Relaxed point defects in HfSi5N8 (Cmc21)

Each is one defect in a periodic cell, named by the atoms that it adds and removes. Nearby atoms may have rearranged, and its site needn't be the most stable one. Unless it was free, the lattice is the bulk crystal's, which may come from another functional.

One interstitial Si atom (Hf8N64Si41, charge +3, atomic moments summing to 0.6 μB), loosely relaxed in r2SCAN:
113
Lattice="5.922 0 7.7571 5.922 0 -7.7571 1.4805 13.5851 0" pbc="T T T"
Hf 5.934 0.352 -5.808
N 5.948 12.298 -5.812
N 7.409 7.853 -5.731
Si 7.405 6.116 -5.587
N 5.924 5.624 -4.765
Si 8.869 11.231 -4.435
Si 5.923 11.259 -4.414
N 7.408 10.332 -4.342
Si 4.452 8.616 -4.158
Si 7.411 8.612 -4.147
N 5.919 1.486 -4.048
Si 4.44 2.088 -3.351
Si 7.386 2.144 -3.367
N 8.978 12.625 -3.414
N 7.403 3.834 -3.254
Si 5.917 4.771 -3.257
Si 8.894 4.786 -3.25
N 5.93 8.21 -3.301
N 8.896 8.211 -3.304
N 4.443 3.791 -3.234
N 5.944 12.407 -3.166
Hf 7.423 13.278 -2.189
Hf 4.452 13.235 -2.117
Hf 10.375 13.282 -2.025
N 4.468 1.267 -1.757
N 7.47 1.309 -1.842
N 10.316 1.31 -1.842
N 2.969 5.738 -1.835
N 5.925 5.756 -1.833
N 8.897 5.765 -1.829
Si 2.969 7.496 -1.724
Si 5.934 7.501 -1.722
Si 8.897 7.509 -1.719
N 4.449 7.961 -0.905
N 7.416 7.976 -0.905
N 10.374 7.989 -0.9
Si 1.439 2.296 -0.39
Si 4.503 2.296 -0.39
Si 7.427 2.333 -0.415
Si 10.36 2.334 -0.416
N 5.939 3.255 -0.445
N 8.893 3.268 -0.433
N 11.848 3.256 -0.446
N 4.452 12.058 -0.407
N 7.433 12.096 -0.438
N 10.374 12.092 -0.359
N 2.971 3.235 -0.28
Si 2.971 5.021 -0.25
Si 5.937 4.984 -0.261
Si 8.894 4.989 -0.255
Si 11.851 4.986 -0.261
Si 2.957 11.483 0.264
Si 5.946 11.482 0.263
Si 8.88 11.527 0.369
Si 11.868 11.526 0.368
N 1.489 5.382 0.6
N 4.454 5.381 0.599
N 7.41 5.392 0.587
N 10.376 5.392 0.586
Si 1.486 8.848 0.591
Si 4.451 8.844 0.583
Si 7.418 8.847 0.592
Si 10.373 8.866 0.6
N 2.967 9.791 0.552
N 5.935 9.791 0.551
N 8.888 9.819 0.584
N 11.859 9.818 0.583
N 7.363 1.245 0.89
N 10.423 1.246 0.888
N 1.642 1.454 1.154
N 4.3 1.454 1.154
Si 2.971 2.518 1.743
Hf 5.927 0.351 1.949
Hf 8.896 0.353 1.879
N 2.916 12.208 1.856
N 5.987 12.205 1.855
N 8.877 12.3 1.945
N 4.454 7.854 2.022
N 7.416 7.85 2.025
N 10.372 7.85 2.022
Si 4.46 6.116 2.17
Si 7.417 6.109 2.159
Si 10.371 6.111 2.157
Hf 4.454 13.469 2.304
N 2.972 5.633 2.993
N 5.941 5.626 2.992
N 8.894 5.619 2.988
Si 5.957 11.229 3.322
Si 8.901 11.259 3.342
N 4.451 10.34 3.4
N 7.418 10.329 3.417
N 10.372 10.33 3.368
N 2.971 1.721 3.504
Si 4.452 8.614 3.603
Si 7.414 8.607 3.607
N 8.893 1.448 3.715
N 5.947 1.485 3.709
N 5.847 12.624 4.343
Si 4.479 2.144 4.389
Si 7.424 2.088 4.407
N 4.463 3.833 4.501
N 7.421 3.792 4.523
Si 5.947 4.772 4.501
Si 8.893 4.753 4.486
N 5.93 8.21 4.455
N 8.895 8.202 4.455
N 8.881 12.408 4.59
Hf 7.401 13.277 5.568
N 5.939 5.759 5.924
N 7.396 1.266 6.001
Si 5.927 7.504 6.038
N 7.409 7.967 6.855
N 7.393 12.095 7.319

N in place of one Hf atom (Hf7N65Si40, charge +1, atomic moments summing to 1.4 μB), loosely relaxed in r2SCAN:
112
Lattice="5.922 0 7.7571 5.922 0 -7.7571 1.4805 13.5851 0" pbc="T T T"
N 6.621 1.302 -6.996
N 7.397 7.804 -5.756
Si 7.397 6.067 -5.64
N 6.171 12.181 -5.643
N 8.623 12.186 -5.646
N 7.396 12.696 -5.136
N 5.918 5.603 -4.81
N 7.398 10.214 -4.266
Si 7.398 8.516 -4.161
Si 4.42 8.576 -4.179
Si 5.908 11.107 -4.181
Si 8.887 11.109 -4.185
N 5.919 1.572 -4.088
Si 4.436 2.137 -3.464
Si 7.402 2.135 -3.463
N 4.422 3.834 -3.288
N 7.412 3.831 -3.282
Si 8.899 4.745 -3.306
Si 5.918 4.755 -3.293
N 5.898 8.133 -3.329
N 8.903 8.135 -3.338
N 5.858 12.173 -2.895
N 8.938 12.171 -2.896
Hf 7.398 13.479 -2.775
N 4.403 1.303 -1.905
N 7.436 1.3 -1.905
N 10.336 1.291 -1.884
N 2.944 5.745 -1.877
N 8.893 5.735 -1.863
Hf 4.496 13.219 -1.895
Hf 10.303 13.216 -1.897
N 5.925 5.732 -1.85
Si 2.951 7.492 -1.749
Si 5.916 7.473 -1.728
Si 8.888 7.481 -1.736
N 4.437 7.979 -0.921
N 7.403 7.998 -0.926
N 10.36 8.005 -0.928
Si 1.371 2.394 -0.579
Si 10.467 2.393 -0.576
Si 4.401 2.281 -0.481
Si 7.439 2.277 -0.48
N 2.9 3.232 -0.446
N 5.922 3.198 -0.438
N 8.938 3.231 -0.431
Si 11.838 5.068 -0.361
Si 5.924 4.927 -0.285
Si 2.945 4.959 -0.303
Si 8.893 4.96 -0.286
N 4.352 12.209 -0.057
N 10.446 12.211 -0.056
N 7.4 12.285 -0.033
Si 2.878 11.471 0.435
Si 11.918 11.473 0.437
N 1.466 5.401 0.528
N 4.433 5.355 0.539
N 10.373 5.411 0.536
N 7.405 5.377 0.55
Si 1.476 8.819 0.589
Si 4.451 8.866 0.577
Si 7.4 8.92 0.563
Si 10.346 8.873 0.584
N 2.953 9.777 0.599
N 11.845 9.78 0.601
N 5.907 9.871 0.573
N 8.889 9.875 0.581
Si 5.915 11.616 0.558
Si 8.883 11.618 0.561
N 4.236 1.198 0.817
N 7.598 1.193 0.817
N 11.142 1.303 0.765
Hf 5.916 0.343 1.706
Hf 2.677 0.386 1.796
Hf 9.151 0.378 1.8
N 4.448 7.826 1.979
N 10.351 7.838 1.992
N 7.401 7.885 1.983
Si 4.439 6.083 2.107
Si 7.399 6.131 2.113
Si 10.363 6.099 2.12
N 5.778 12.406 2.148
N 9.024 12.408 2.152
N 2.961 5.6 2.935
N 5.921 5.627 2.933
N 8.877 5.636 2.941
N 4.452 10.289 3.364
N 10.341 10.285 3.382
N 7.403 10.391 3.374
N 2.923 1.514 3.519
N 8.915 1.515 3.519
Si 5.894 11.306 3.488
Si 8.905 11.308 3.492
N 5.918 1.432 3.567
Si 4.453 8.579 3.557
Si 7.403 8.668 3.562
Si 4.43 2.034 4.261
Si 7.407 2.036 4.26
N 4.441 3.77 4.419
N 7.4 3.772 4.416
Si 5.92 4.732 4.431
Si 8.86 4.754 4.44
N 5.934 8.238 4.411
N 8.862 8.202 4.43
N 5.868 12.297 4.846
N 8.931 12.3 4.849
Hf 7.399 13.215 5.733
N 5.913 5.81 5.819
N 7.421 1.293 5.871
Si 5.919 7.54 5.982
N 7.395 7.985 6.829
N 5.918 3.405 7.044
N 7.398 12.005 7.422

N in place of one Hf atom (Hf7N65Si40, charge +3), loosely relaxed in r2SCAN:
112
Lattice="5.922 0 7.7571 5.922 0 -7.7571 1.4805 13.5851 0" pbc="T T T"
N 6.548 1.441 -7.003
N 7.395 7.817 -5.764
N 7.396 12.805 -5.844
Si 7.391 6.069 -5.641
N 6.214 12.176 -5.629
N 8.576 12.177 -5.634
N 5.916 5.583 -4.816
Si 7.397 8.501 -4.159
Si 4.431 8.574 -4.19
N 7.396 10.209 -4.209
Si 5.944 11.113 -4.162
Si 8.85 11.114 -4.169
N 8.851 1.401 -4.104
N 5.918 1.322 -3.932
Si 4.474 2.025 -3.367
Si 7.362 2.022 -3.366
N 8.905 8.125 -3.357
N 7.4 3.746 -3.3
N 4.433 3.75 -3.304
Si 5.917 4.704 -3.306
Si 8.872 4.713 -3.321
N 5.898 8.115 -3.343
N 5.899 12.279 -2.965
N 8.898 12.276 -2.97
Hf 7.402 13.337 -2.114
Hf 4.441 13.254 -1.987
Hf 10.353 13.25 -1.99
N 2.952 5.736 -1.899
N 5.923 5.701 -1.868
N 8.884 5.721 -1.885
N 4.387 1.293 -1.759
N 7.452 1.293 -1.758
N 10.361 1.295 -1.819
Si 2.955 7.487 -1.777
Si 8.887 7.47 -1.761
Si 5.918 7.446 -1.749
N 10.357 8.012 -0.952
N 4.439 7.97 -0.943
N 7.403 7.988 -0.947
Si 1.384 2.504 -0.621
Si 10.451 2.501 -0.619
Si 4.391 2.318 -0.377
Si 7.445 2.315 -0.374
N 5.92 3.21 -0.368
N 2.902 3.271 -0.41
N 8.934 3.267 -0.399
Si 11.836 5.134 -0.382
Si 5.922 4.944 -0.283
Si 2.95 5.006 -0.306
Si 8.885 5.002 -0.29
N 4.369 12.231 -0.12
N 10.431 12.232 -0.122
N 7.4 12.31 -0.099
Si 2.918 11.448 0.329
Si 11.881 11.451 0.331
N 1.462 5.441 0.511
N 4.433 5.384 0.534
N 7.403 5.396 0.543
N 10.373 5.447 0.518
Si 7.4 8.902 0.541
N 5.913 9.877 0.549
Si 5.903 11.607 0.525
Si 8.897 11.611 0.526
Si 1.477 8.806 0.572
Si 4.464 8.847 0.554
Si 10.334 8.857 0.565
N 2.961 9.781 0.562
N 11.84 9.785 0.568
N 8.884 9.883 0.557
N 11.211 1.442 0.755
N 4.236 1.257 0.952
N 7.6 1.252 0.954
Hf 5.917 0.387 1.781
Hf 2.748 0.323 1.905
Hf 9.096 0.327 1.904
N 4.444 7.834 1.966
N 10.355 7.845 1.981
N 7.405 7.877 1.962
Si 4.435 6.086 2.109
Si 7.401 6.123 2.111
Si 10.366 6.099 2.118
N 5.785 12.389 2.118
N 9.021 12.392 2.119
N 2.951 5.586 2.929
N 5.921 5.621 2.927
N 8.884 5.618 2.934
N 7.406 10.373 3.335
N 4.422 10.307 3.365
N 10.371 10.298 3.389
Si 4.442 8.585 3.541
Si 7.407 8.65 3.536
Si 5.897 11.266 3.457
Si 8.906 11.27 3.457
N 5.919 1.393 3.642
N 8.909 1.403 3.652
Si 4.431 2.034 4.308
Si 7.407 2.036 4.307
N 4.436 3.755 4.42
N 7.403 3.758 4.418
Si 5.919 4.74 4.424
Si 8.886 4.722 4.426
N 8.866 8.205 4.407
N 5.931 8.259 4.383
N 5.889 12.288 4.792
N 8.911 12.293 4.791
Hf 7.402 13.22 5.669
N 5.913 5.84 5.79
N 7.397 1.298 5.938
Si 5.917 7.563 5.95
N 7.398 7.996 6.803
N 5.916 3.473 6.992
N 7.399 12.014 7.389

N in place of one Hf atom (Hf7N65Si40, charge -1), loosely relaxed in r2SCAN:
112
Lattice="5.922 0 7.7571 5.922 0 -7.7571 1.4805 13.5851 0" pbc="T T T"
N 5.922 0.935 -6.445
N 7.4 7.829 -5.754
N 5.875 12.187 -5.748
Si 7.4 6.096 -5.619
N 5.921 5.595 -4.794
Si 5.93 11.248 -4.355
Si 8.873 11.248 -4.359
N 4.435 10.295 -4.333
N 7.401 10.29 -4.331
Si 4.439 8.606 -4.167
Si 7.401 8.598 -4.171
N 8.853 1.44 -4.074
N 5.922 1.418 -3.889
Si 4.471 2.036 -3.33
Si 7.374 2.035 -3.33
N 4.434 3.775 -3.277
N 7.411 3.774 -3.277
Si 5.922 4.705 -3.287
Si 8.883 4.715 -3.296
N 5.92 8.148 -3.328
N 8.888 8.157 -3.337
N 5.9 12.308 -3.035
N 8.907 12.306 -3.036
Hf 7.404 13.311 -2.173
Hf 4.45 13.225 -2.025
Hf 10.358 13.224 -2.026
N 2.956 5.732 -1.871
N 5.927 5.712 -1.853
N 8.89 5.732 -1.869
N 10.382 1.293 -1.834
Si 8.885 7.48 -1.751
N 4.379 1.287 -1.743
N 7.468 1.287 -1.742
Si 2.959 7.479 -1.749
Si 5.924 7.46 -1.742
N 4.446 7.955 -0.925
N 7.405 7.968 -0.925
N 10.359 7.978 -0.93
Si 1.436 2.396 -0.536
Si 10.409 2.398 -0.537
N 5.923 3.212 -0.375
N 2.933 3.262 -0.424
N 8.912 3.264 -0.422
Si 4.407 2.278 -0.347
Si 7.439 2.279 -0.346
Si 5.924 4.929 -0.275
Si 2.956 4.973 -0.286
Si 8.889 4.976 -0.284
Si 11.844 5.043 -0.319
N 4.42 12.133 -0.26
N 10.385 12.134 -0.261
N 7.403 12.221 -0.236
N 1.474 5.416 0.549
N 10.371 5.421 0.55
Si 2.936 11.519 0.454
Si 11.868 11.521 0.455
Si 5.915 11.589 0.451
Si 8.891 11.592 0.453
N 4.439 5.381 0.555
N 7.406 5.388 0.557
Si 1.48 8.849 0.571
Si 4.444 8.867 0.569
Si 7.404 8.887 0.566
Si 10.361 8.872 0.576
N 2.961 9.775 0.552
N 5.923 9.837 0.553
N 8.882 9.84 0.558
N 11.845 9.778 0.556
N 1.177 1.357 0.855
N 10.668 1.358 0.855
N 4.291 1.241 0.971
N 7.554 1.241 0.971
Hf 5.922 0.352 1.819
Hf 2.737 0.262 1.966
Hf 9.108 0.262 1.967
N 4.45 7.834 1.993
N 7.406 7.849 1.989
N 10.355 7.841 2.003
N 3.005 12.188 2.006
N 5.893 12.315 2.044
N 8.914 12.317 2.046
Si 4.441 6.096 2.128
Si 7.405 6.107 2.128
Si 10.367 6.105 2.138
N 5.925 5.606 2.949
N 2.961 5.598 2.954
N 8.884 5.607 2.956
N 4.446 10.298 3.412
N 7.406 10.325 3.375
Si 5.912 11.262 3.414
Si 8.895 11.263 3.416
N 5.923 1.45 3.629
Si 4.443 8.61 3.574
Si 7.406 8.625 3.571
N 8.914 1.441 3.684
Si 4.437 2.026 4.325
Si 7.408 2.026 4.326
N 4.442 3.763 4.45
N 5.929 8.192 4.413
N 8.875 8.171 4.426
N 7.403 3.764 4.45
Si 5.923 4.719 4.451
Si 8.884 4.716 4.459
N 5.918 12.325 4.721
N 8.888 12.328 4.723
Hf 7.4 13.18 5.73
N 7.384 1.291 5.924
N 5.918 5.774 5.852
Si 5.921 7.513 5.992
N 7.401 7.961 6.826
N 5.923 3.358 7.174
N 7.402 12.003 7.416

N in place of one Hf atom (Hf7N65Si40, charge -3), loosely relaxed in r2SCAN:
112
Lattice="5.922 0 7.7571 5.922 0 -7.7571 1.4805 13.5851 0" pbc="T T T"
N 5.921 0.791 -7.546
N 5.895 12.176 -5.77
N 7.4 7.818 -5.719
Si 7.4 6.089 -5.599
N 5.92 5.602 -4.774
Si 5.927 11.271 -4.359
Si 8.877 11.272 -4.361
N 4.425 10.318 -4.286
N 7.402 10.297 -4.313
Si 4.434 8.629 -4.136
Si 7.401 8.61 -4.147
N 5.922 1.412 -3.963
Si 4.476 2.03 -3.39
Si 7.368 2.03 -3.391
N 4.438 3.783 -3.275
N 7.404 3.782 -3.275
Si 5.922 4.702 -3.271
Si 8.879 4.713 -3.276
N 5.919 8.16 -3.3
N 8.889 8.17 -3.308
N 5.899 12.332 -3.044
N 8.906 12.331 -3.045
Hf 7.403 13.32 -2.158
Hf 4.437 13.236 -2.02
Hf 10.368 13.235 -2.02
N 10.325 1.339 -1.896
N 4.397 1.307 -1.788
N 7.448 1.307 -1.788
N 2.961 5.739 -1.849
N 5.927 5.718 -1.836
N 8.882 5.739 -1.849
Si 2.961 7.48 -1.72
Si 5.925 7.462 -1.719
Si 8.883 7.479 -1.727
N 4.451 7.951 -0.895
N 7.404 7.967 -0.898
N 10.354 7.97 -0.901
Si 1.429 2.346 -0.503
Si 10.414 2.346 -0.503
Si 4.406 2.277 -0.378
Si 7.438 2.279 -0.379
N 5.923 3.223 -0.383
N 2.946 3.268 -0.437
N 8.899 3.271 -0.435
Si 5.923 4.928 -0.256
Si 2.96 4.957 -0.269
Si 8.885 4.961 -0.267
Si 11.843 5.013 -0.299
N 4.421 12.089 -0.264
N 10.386 12.09 -0.265
N 7.403 12.183 -0.238
Si 2.931 11.464 0.45
Si 11.876 11.465 0.45
Si 5.914 11.583 0.483
Si 8.892 11.585 0.483
N 1.477 5.412 0.57
N 4.441 5.39 0.581
N 7.403 5.4 0.58
N 10.368 5.421 0.571
Si 1.481 8.838 0.607
Si 4.458 8.849 0.611
Si 7.403 8.888 0.598
Si 10.348 8.853 0.615
N 2.981 9.725 0.623
N 11.827 9.727 0.625
N 5.925 9.821 0.586
N 8.88 9.823 0.589
N 1.238 1.283 0.814
N 10.605 1.285 0.814
N 4.319 1.212 0.919
N 7.526 1.212 0.917
Hf 5.923 0.353 1.841
Hf 2.677 0.313 1.876
Hf 9.167 0.314 1.876
N 4.464 7.83 2.038
N 10.343 7.835 2.043
N 7.406 7.858 2.028
N 2.986 12.178 1.986
N 5.901 12.307 2.065
N 8.907 12.307 2.066
Si 4.444 6.096 2.159
Si 7.405 6.115 2.156
Si 10.364 6.101 2.161
N 2.96 5.605 2.976
N 5.927 5.616 2.974
N 8.884 5.615 2.979
N 7.406 10.344 3.44
N 4.459 10.322 3.463
Si 5.928 11.32 3.482
Si 8.881 11.32 3.483
N 2.925 1.488 3.613
N 5.922 1.543 3.565
N 8.919 1.489 3.612
Si 4.45 8.634 3.61
Si 7.406 8.651 3.61
Si 4.425 2.043 4.286
Si 7.42 2.043 4.286
N 4.438 3.789 4.449
N 7.408 3.788 4.452
Si 5.924 4.718 4.475
Si 8.887 4.716 4.48
N 5.93 8.2 4.451
N 8.876 8.181 4.461
N 5.963 12.39 4.78
N 8.844 12.39 4.781
N 7.44 1.338 5.861
N 5.918 5.776 5.879
Si 5.921 7.508 6.024
Hf 7.404 13.311 5.981
N 7.402 7.958 6.857
N 5.921 3.351 7.177
N 7.403 11.727 7.343

N in place of one Hf atom (Hf7N65Si40, charge -5), loosely relaxed in r2SCAN:
112
Lattice="5.922 0 7.7571 5.922 0 -7.7571 1.4805 13.5851 0" pbc="T T T"
Si 7.411 8.834 -7.065
N 7.408 7.794 -5.663
Si 7.401 6.066 -5.579
N 5.96 12.105 -5.55
N 6.57 13.411 -5.095
N 5.924 5.613 -4.756
N 5.938 1.959 -4.305
N 4.403 10.269 -4.192
N 7.425 10.262 -4.192
Si 8.922 11.262 -4.237
Si 4.427 8.589 -4.075
Si 7.422 8.581 -4.082
Si 5.899 11.165 -4.093
Si 4.393 2.268 -3.709
Si 7.44 2.274 -3.656
N 4.409 3.941 -3.235
N 7.444 3.95 -3.229
Si 5.924 4.774 -3.229
Si 8.914 4.814 -3.238
N 5.925 8.142 -3.241
N 8.908 8.14 -3.24
Hf 5.83 0.023 -3.15
N 8.921 12.341 -2.953
N 5.868 12.181 -2.772
N 4.359 1.386 -2.165
N 7.448 1.406 -2.137
N 2.941 5.77 -1.783
N 5.928 5.762 -1.778
N 8.911 5.776 -1.78
Hf 4.465 13.272 -1.765
Hf 10.301 13.309 -1.77
Si 2.96 7.494 -1.639
Si 5.933 7.487 -1.644
Si 8.899 7.5 -1.641
Si 1.481 2.212 -0.783
Si 10.342 2.207 -0.792
N 4.455 7.965 -0.824
N 7.415 7.982 -0.821
N 10.375 7.973 -0.816
Si 4.425 2.222 -0.65
Si 7.409 2.234 -0.628
N 2.94 3.218 -0.546
N 5.91 3.21 -0.532
N 8.898 3.23 -0.54
Si 2.949 4.894 -0.255
Si 11.838 4.867 -0.255
N 1.504 11.809 -0.255
Si 5.919 4.895 -0.247
Si 8.891 4.903 -0.249
N 4.473 11.97 -0.112
N 10.387 11.973 -0.073
N 1.545 0.743 0.038
N 10.273 0.703 -0.035
N 7.437 12.069 0.02
N 4.363 1.033 0.534
Si 2.956 11.455 0.55
Si 11.917 11.462 0.548
N 7.498 1.069 0.56
N 1.47 5.316 0.615
N 4.433 5.332 0.613
N 7.403 5.344 0.616
N 10.37 5.328 0.619
Si 5.961 11.528 0.626
Si 4.461 8.855 0.69
Si 7.414 8.879 0.693
Si 10.369 8.852 0.703
N 2.974 9.706 0.699
N 11.85 9.727 0.746
N 5.935 9.77 0.716
N 8.898 9.766 0.731
Si 8.896 11.524 0.651
Hf 2.69 0.266 1.624
Hf 5.948 0.301 1.576
Hf 9.228 0.261 1.677
N 4.462 7.824 2.096
N 10.364 7.805 2.099
N 7.41 7.852 2.105
N 3.046 12.135 2.09
Si 4.443 6.096 2.173
Si 7.404 6.116 2.18
Si 10.368 6.075 2.183
N 5.887 12.341 2.199
N 8.987 12.34 2.219
N 2.967 5.641 2.989
N 5.924 5.652 2.987
N 8.879 5.65 2.995
N 5.914 1.805 3.116
N 8.894 1.882 3.147
N 2.906 1.802 3.165
N 4.486 10.299 3.568
N 7.407 10.371 3.552
Si 5.917 11.378 3.639
Si 8.896 11.366 3.647
Si 4.47 8.62 3.681
Si 7.407 8.67 3.686
Si 4.433 2.176 3.926
Si 7.394 2.191 3.937
N 4.443 3.889 4.422
N 7.39 3.895 4.446
Si 5.918 4.774 4.491
Si 8.854 4.805 4.516
N 5.944 8.163 4.53
N 8.871 8.161 4.531
N 5.906 12.348 5.004
N 8.879 12.336 5.007
N 4.429 1.418 5.44
N 7.376 1.412 5.455
N 5.913 5.74 5.961
Si 5.928 7.474 6.111
Hf 7.378 13.387 6.063
N 7.399 7.952 6.941
N 5.911 3.178 7.223

N in place of one Hf atom (Hf7N65Si40, charge +2, atomic moments summing to 0.7 μB), loosely relaxed in r2SCAN:
112
Lattice="5.922 0 7.7571 5.922 0 -7.7571 1.4805 13.5851 0" pbc="T T T"
N 6.557 1.337 -7.029
N 7.397 7.806 -5.755
N 6.18 12.178 -5.654
N 8.612 12.179 -5.657
Si 7.399 6.07 -5.635
N 7.397 12.698 -5.154
N 5.918 5.601 -4.811
N 7.396 10.214 -4.26
Si 7.397 8.513 -4.159
Si 4.423 8.571 -4.179
Si 5.911 11.103 -4.178
Si 8.883 11.103 -4.183
N 5.918 1.593 -4.092
Si 7.408 2.149 -3.461
Si 4.429 2.151 -3.46
N 4.421 3.842 -3.284
N 7.415 3.838 -3.279
Si 5.918 4.764 -3.289
Si 8.9 4.753 -3.302
N 5.898 8.131 -3.328
N 8.902 8.137 -3.341
N 5.853 12.191 -2.911
N 8.945 12.187 -2.913
Hf 7.401 13.482 -2.801
N 4.41 1.304 -1.907
N 7.43 1.303 -1.907
N 10.341 1.286 -1.866
N 2.942 5.749 -1.874
N 8.895 5.742 -1.862
Hf 4.504 13.219 -1.884
Hf 10.294 13.215 -1.886
N 5.924 5.732 -1.845
Si 2.951 7.496 -1.751
Si 5.916 7.474 -1.727
Si 8.888 7.489 -1.739
N 4.436 7.978 -0.923
N 7.403 7.998 -0.925
N 10.36 8.008 -0.93
Si 1.391 2.46 -0.643
Si 10.444 2.46 -0.642
Si 4.405 2.28 -0.48
Si 7.435 2.279 -0.48
N 2.91 3.246 -0.449
N 5.922 3.196 -0.428
N 8.927 3.248 -0.438
Si 11.838 5.099 -0.361
Si 5.923 4.931 -0.281
Si 2.952 4.98 -0.299
Si 8.886 4.983 -0.284
N 4.361 12.204 -0.047
N 10.437 12.204 -0.048
N 7.399 12.286 -0.016
Si 2.879 11.465 0.426
Si 11.918 11.467 0.428
N 1.468 5.407 0.53
N 4.435 5.358 0.544
N 10.371 5.417 0.538
N 7.402 5.379 0.554
Si 1.476 8.813 0.587
Si 4.448 8.859 0.576
Si 7.4 8.909 0.566
Si 10.348 8.867 0.584
N 2.951 9.775 0.591
N 11.847 9.778 0.596
N 5.907 9.863 0.578
N 8.889 9.867 0.587
Si 5.924 11.594 0.554
Si 8.874 11.597 0.556
N 11.202 1.336 0.728
N 4.229 1.193 0.82
N 7.608 1.192 0.82
Hf 5.92 0.347 1.669
Hf 2.776 0.283 1.862
Hf 9.061 0.286 1.862
N 4.445 7.824 1.979
N 10.353 7.838 1.993
N 7.401 7.879 1.984
Si 4.441 6.083 2.112
Si 7.397 6.128 2.118
Si 10.362 6.1 2.124
N 5.789 12.394 2.159
N 9.014 12.395 2.161
N 2.963 5.597 2.937
N 5.921 5.621 2.937
N 8.875 5.632 2.942
N 4.447 10.287 3.365
N 10.346 10.283 3.386
N 7.403 10.382 3.386
N 2.93 1.507 3.53
N 8.908 1.508 3.531
Si 5.895 11.281 3.501
Si 8.905 11.285 3.505
N 5.919 1.412 3.57
Si 4.45 8.575 3.555
Si 7.404 8.655 3.561
Si 4.437 2.033 4.26
Si 7.401 2.034 4.26
N 4.443 3.764 4.436
N 7.398 3.767 4.433
Si 5.92 4.738 4.436
Si 8.86 4.76 4.445
N 5.931 8.24 4.405
N 8.863 8.2 4.426
N 5.854 12.288 4.846
N 8.944 12.293 4.847
Hf 7.398 13.197 5.698
N 5.912 5.821 5.818
N 7.416 1.286 5.89
Si 5.917 7.55 5.977
N 7.394 7.987 6.824
N 5.917 3.431 7.035
N 7.398 12.031 7.426

N in place of one Hf atom (Hf7N65Si40, charge -2, atomic moments summing to 0.8 μB), loosely relaxed in r2SCAN:
112
Lattice="5.922 0 7.7571 5.922 0 -7.7571 1.4805 13.5851 0" pbc="T T T"
N 5.922 0.772 -7.453
N 5.895 12.186 -5.757
N 7.4 7.82 -5.725
Si 7.399 6.09 -5.6
N 5.921 5.601 -4.775
Si 5.928 11.263 -4.352
Si 8.876 11.266 -4.351
N 4.426 10.315 -4.298
N 7.402 10.297 -4.318
Si 7.402 8.607 -4.15
Si 4.435 8.624 -4.142
N 5.922 1.398 -3.952
Si 4.475 2.028 -3.387
Si 7.369 2.027 -3.387
N 4.438 3.776 -3.276
N 7.406 3.775 -3.276
Si 5.922 4.701 -3.274
Si 8.879 4.713 -3.281
N 5.919 8.16 -3.305
N 8.889 8.169 -3.313
N 5.899 12.316 -3.031
N 8.906 12.319 -3.028
Hf 7.397 13.317 -2.161
Hf 4.447 13.229 -2.018
Hf 10.37 13.227 -2.018
N 10.35 1.333 -1.882
N 2.962 5.737 -1.853
N 8.882 5.737 -1.853
N 4.387 1.306 -1.782
N 7.458 1.301 -1.784
N 5.927 5.717 -1.84
Si 2.961 7.482 -1.726
Si 5.925 7.463 -1.724
Si 8.883 7.482 -1.731
N 4.451 7.953 -0.899
N 7.404 7.969 -0.901
N 10.354 7.97 -0.905
Si 1.464 2.38 -0.529
Si 10.379 2.381 -0.528
Si 4.415 2.279 -0.376
Si 7.43 2.278 -0.378
N 5.924 3.223 -0.383
N 2.95 3.273 -0.422
N 8.894 3.275 -0.42
Si 5.924 4.934 -0.259
Si 2.96 4.973 -0.269
Si 8.885 4.977 -0.267
Si 11.843 5.015 -0.301
N 4.417 12.109 -0.25
N 10.387 12.109 -0.25
N 7.403 12.202 -0.222
Si 2.938 11.472 0.465
Si 11.868 11.473 0.463
Si 5.914 11.588 0.482
Si 8.892 11.589 0.484
N 1.475 5.409 0.567
N 4.442 5.391 0.578
N 7.404 5.4 0.578
N 10.37 5.418 0.569
Si 1.481 8.836 0.601
Si 4.456 8.853 0.603
Si 7.403 8.889 0.593
Si 10.349 8.857 0.607
N 2.975 9.738 0.606
N 11.832 9.74 0.607
N 5.925 9.831 0.581
N 8.88 9.832 0.585
N 1.199 1.299 0.813
N 10.645 1.299 0.813
N 4.31 1.219 0.923
N 7.535 1.217 0.92
Hf 5.922 0.351 1.832
Hf 2.694 0.297 1.883
Hf 9.152 0.298 1.884
N 4.461 7.833 2.029
N 10.346 7.838 2.034
N 7.406 7.858 2.02
N 2.986 12.189 2.001
N 5.891 12.319 2.069
N 8.916 12.32 2.071
Si 4.444 6.098 2.156
Si 7.405 6.116 2.154
Si 10.366 6.103 2.159
N 2.96 5.604 2.973
N 5.927 5.614 2.972
N 8.885 5.614 2.976
N 7.406 10.343 3.422
N 4.456 10.319 3.451
Si 5.923 11.307 3.471
Si 8.885 11.308 3.475
N 2.928 1.469 3.621
N 5.923 1.519 3.573
N 8.915 1.469 3.622
Si 4.449 8.629 3.604
Si 7.406 8.646 3.603
Si 4.429 2.036 4.287
Si 7.415 2.037 4.289
N 5.93 8.2 4.446
N 4.438 3.779 4.453
N 7.408 3.779 4.455
Si 5.924 4.717 4.47
Si 8.887 4.715 4.475
N 8.875 8.183 4.455
N 5.954 12.368 4.779
N 8.853 12.371 4.783
N 7.416 1.33 5.875
N 5.918 5.77 5.875
Hf 7.397 13.261 5.914
Si 5.92 7.506 6.02
N 7.402 7.957 6.852
N 5.922 3.339 7.182
N 7.403 11.805 7.382
